Relaxed point defects in GeAu4Mg5 (C2/m)

Each is one defect in a periodic cell, named by the atoms that it adds and removes. Nearby atoms may have rearranged, and its site needn't be the most stable one. Unless it was free, the lattice is the bulk crystal's, which may come from another functional.

One Mg vacancy (Au24Ge6Mg29), relaxed in r2SCAN:
59
Lattice="5.4612 -6.8847 5.4083 5.4612 6.8847 5.4083 -14.1573 0 0.1126" pbc="T T T"
Ge -0.186 0 0.553
Mg -8.769 0 0.654
Au -2.962 0 1.171
Mg -11.672 0 1.747
Au -6.365 0 2.118
Au 0.593 -2.039 2.23
Au 0.593 2.039 2.23
Mg -7.887 -2.284 2.789
Mg -7.887 2.284 2.789
Au -2.21 -2.039 3.235
Au -2.21 2.039 3.235
Au -9.41 0 3.46
Mg 3.033 -2.252 3.74
Mg 3.033 2.252 3.74
Mg -3.908 -4.55 3.837
Mg -4.103 0 3.83
Mg -3.908 4.55 3.837
Au 1.595 -4.61 4.298
Au 1.344 0 4.294
Au 1.595 4.61 4.298
Au -5.531 -2.385 4.44
Au -5.531 2.385 4.44
Mg -7.006 0 4.923
Ge -1.432 0 4.912
Mg -7.18 -4.674 5.012
Mg 0.008 -2.413 4.97
Mg 0.008 2.413 4.97
Mg -7.18 4.674 5.012
Ge -1.606 -4.67 5.511
Ge -8.708 -2.214 5.475
Ge -8.708 2.214 5.475
Ge -1.606 4.67 5.511
Mg 3.836 -4.472 5.903
Mg 3.836 4.472 5.903
Mg -3.134 -2.211 5.974
Mg 3.746 0 5.993
Mg -3.134 2.211 5.974
Au -4.783 -4.5 6.545
Au -4.783 4.5 6.545
Au 2.248 -2.275 6.575
Au -4.804 0 6.612
Au 2.248 2.275 6.575
Mg 0.81 -4.633 7.132
Mg -6.406 -2.335 7.148
Mg 0.649 0 7.071
Mg -6.406 2.335 7.148
Mg 0.81 4.633 7.132
Au 6.242 0 7.578
Au -0.852 -2.329 7.738
Au -0.852 2.329 7.738
Mg 4.652 -2.333 8.141
Mg 4.652 2.333 8.141
Mg -2.426 0 8.197
Au -4.001 -2.329 8.656
Au 3.062 0 8.703
Au -4.001 2.329 8.656
Mg 8.655 0 9.21
Au -0.048 0 9.782
Mg 5.559 0 10.288
